Relaxed structures: P21/m ZrS3(001) on Fm-3m Mg2Si(110)

3 cells of ZrS3(001) on 2 of Mg2Si(110), with [1-10] along [001]; the film is strained by +0.4% and +0.4% in the plane and +0.0% along its normal. The learned potential PET-MAD placed the film on the substrate, for up to three pairs of terminations. DFT then relaxed up to 6 Å on each side of the interface, with the rest of the substrate held and the rest of the film rigid, and the same atoms of each slab alone.

The interface (40 Mg, 54 S, 20 Si and 18 Zr atoms), relaxed in r2SCAN+rVV10:
132
Lattice="0 6.3218 0 -8.9404 0 0 0 0 60.48" pbc="T T F"
Si -6.707 3.16 7.245
Si -2.237 3.16 7.245
Mg -4.471 1.705 7.36
Mg -0.001 1.705 7.36
Mg -4.471 4.61 7.366
Mg -0.001 4.61 7.366
Si -8.939 0.001 9.462
Si -4.469 0.001 9.462
Mg -6.704 1.607 9.483
Mg -2.234 1.607 9.483
Mg -6.704 4.716 9.484
Mg -2.233 4.716 9.484
Mg -4.47 1.58 11.736
Mg 0 1.58 11.736
Si -6.705 3.161 11.736
Si -2.235 3.161 11.736
Mg -4.47 4.741 11.736
Mg 0 4.741 11.736
Si -4.47 0 13.971
Si 0 0 13.971
Mg -6.705 1.58 13.971
Mg -2.235 1.58 13.971
Mg -6.705 4.741 13.971
Mg -2.235 4.741 13.971
Mg -4.47 1.58 16.206
Mg 0 1.58 16.206
Si -6.705 3.161 16.206
Si -2.235 3.161 16.206
Mg -4.47 4.741 16.206
Mg 0 4.741 16.206
Si -4.47 0 18.441
Si 0 0 18.441
Mg -6.705 1.58 18.441
Mg -2.235 1.58 18.441
Mg -6.705 4.741 18.441
Mg -2.235 4.741 18.441
Mg -4.47 1.58 20.676
Mg 0 1.58 20.676
Si -6.705 3.161 20.676
Si -2.235 3.161 20.676
Mg -4.47 4.741 20.676
Mg 0 4.741 20.676
Si -4.47 0.001 22.911
Si -0.001 0 22.911
Mg -6.705 1.573 22.896
Mg -2.236 1.574 22.891
Mg -6.706 4.749 22.895
Mg -2.235 4.749 22.891
Mg -4.461 1.628 25.103
Mg -0.01 1.621 25.1
Si -6.706 3.162 25.106
Si -2.236 3.162 25.109
Mg -4.462 4.703 25.1
Mg -0.011 4.696 25.103
Mg -6.732 1.516 27.229
Mg -6.68 4.809 27.229
Si -4.464 0.02 27.252
Mg -2.242 1.539 27.269
Mg -2.23 4.785 27.27
Si -0.008 6.305 27.251
S -7.309 2.273 29.544
S -6.102 4.054 29.544
S -4.433 0.035 29.579
S -2.865 2.28 29.575
S -1.607 4.045 29.578
S -0.038 6.291 29.579
Zr -2.235 0.003 31.021
Zr -5.125 2.095 31.096
Zr -8.285 4.232 31.096
S -6.706 0.002 31.997
S -0.739 2.101 32.003
S -3.732 4.225 32.003
S -6.705 3.164 32.91
S -3.699 1.057 32.952
S -0.771 5.271 32.952
Zr -8.195 1.056 33.859
Zr -2.235 3.163 33.859
Zr -5.215 5.27 33.859
S -6.101 0.853 35.415
S -1.34 1.279 35.437
S -0.141 2.96 35.415
S -4.32 3.386 35.437
S -3.121 5.067 35.415
S -7.3 5.494 35.437
S -3.809 0.934 38.465
S -7.981 1.358 38.488
S -6.789 3.041 38.465
S -2.021 3.465 38.488
S -0.829 5.149 38.465
S -5.001 5.572 38.488
Zr -5.888 1.155 40.044
Zr -8.868 3.262 40.044
Zr -2.908 5.369 40.044
S -1.42 1.154 40.938
S -4.4 3.261 40.938
S -7.38 5.369 40.938
S -4.398 0.102 41.91
S -7.378 2.209 41.91
S -1.418 4.316 41.91
Zr -8.87 0.1 42.805
Zr -2.91 2.208 42.805
Zr -5.89 4.315 42.805
S -2.015 0.324 44.383
S -0.816 2.005 44.361
S -4.995 2.431 44.383
S -3.796 4.112 44.361
S -7.975 4.538 44.383
S -6.777 6.219 44.361
S -8.657 0.403 47.434
S -7.464 2.086 47.41
S -2.697 2.51 47.434
S -1.504 4.193 47.41
S -5.677 4.617 47.434
S -4.484 6.301 47.41
Zr -6.563 0.199 48.99
Zr -0.603 2.307 48.99
Zr -3.583 4.414 48.99
S -2.093 0.2 49.897
S -5.074 2.307 49.897
S -8.054 4.414 49.897
S -8.054 1.251 50.847
S -2.094 3.359 50.847
S -5.074 5.466 50.847
Zr -3.586 1.252 51.758
Zr -6.566 3.359 51.758
Zr -0.606 5.466 51.758
S -1.499 1.046 53.319
S -5.669 1.467 53.333
S -4.479 3.153 53.319
S -8.649 3.574 53.333
S -7.459 5.26 53.319
S -2.689 5.682 53.333

The strained slab of P21/m ZrS3(001) alone (54 S and 18 Zr atoms), relaxed in r2SCAN+rVV10:
72
Lattice="0 6.3218 0 -8.9404 0 0 0 0 38.4" pbc="T T F"
S -4.319 0.215 7.307
S -3.125 1.907 7.313
S -7.299 2.322 7.307
S -6.105 4.014 7.313
S -1.339 4.429 7.307
S -0.145 6.121 7.313
Zr -2.233 0.005 8.875
Zr -5.214 2.112 8.875
Zr -8.194 4.22 8.875
S -6.704 0.004 9.772
S -0.743 2.111 9.772
S -3.724 4.219 9.772
S -3.723 1.058 10.739
S -6.703 3.166 10.74
S -0.743 5.273 10.739
Zr -8.193 1.057 11.635
Zr -2.233 3.164 11.635
Zr -5.213 5.271 11.635
S -6.099 0.854 13.191
S -1.338 1.28 13.212
S -0.139 2.961 13.191
S -4.318 3.388 13.212
S -3.119 5.069 13.191
S -7.298 5.495 13.212
S -3.807 0.935 16.24
S -6.787 3.043 16.24
S -0.827 5.15 16.24
S -7.98 1.359 16.263
S -2.02 3.466 16.263
S -5 5.574 16.263
Zr -5.886 1.156 17.819
Zr -8.866 3.263 17.819
Zr -2.906 5.371 17.819
S -1.419 1.155 18.713
S -4.399 3.263 18.713
S -7.379 5.37 18.713
S -4.397 0.103 19.685
S -7.377 2.21 19.685
S -1.417 4.317 19.685
Zr -8.868 0.102 20.58
Zr -2.908 2.209 20.58
Zr -5.888 4.316 20.58
S -0.815 2.006 22.136
S -3.795 4.113 22.136
S -6.775 6.221 22.136
S -2.014 0.325 22.158
S -4.994 2.433 22.158
S -7.974 4.54 22.158
S -8.655 0.404 25.209
S -7.463 2.087 25.185
S -2.695 2.511 25.209
S -1.502 4.195 25.185
S -5.675 4.619 25.209
S -4.482 6.302 25.185
Zr -6.561 0.201 26.765
Zr -0.601 2.308 26.765
Zr -3.581 4.415 26.765
S -2.092 0.201 27.672
S -5.072 2.308 27.672
S -8.052 4.416 27.672
S -8.053 1.253 28.622
S -2.092 3.36 28.622
S -5.073 5.467 28.622
Zr -3.584 1.253 29.533
Zr -6.565 3.361 29.533
Zr -0.604 5.468 29.533
S -1.497 1.047 31.094
S -5.668 1.468 31.109
S -4.477 3.155 31.094
S -8.648 3.576 31.109
S -7.457 5.262 31.094
S -2.688 5.683 31.109
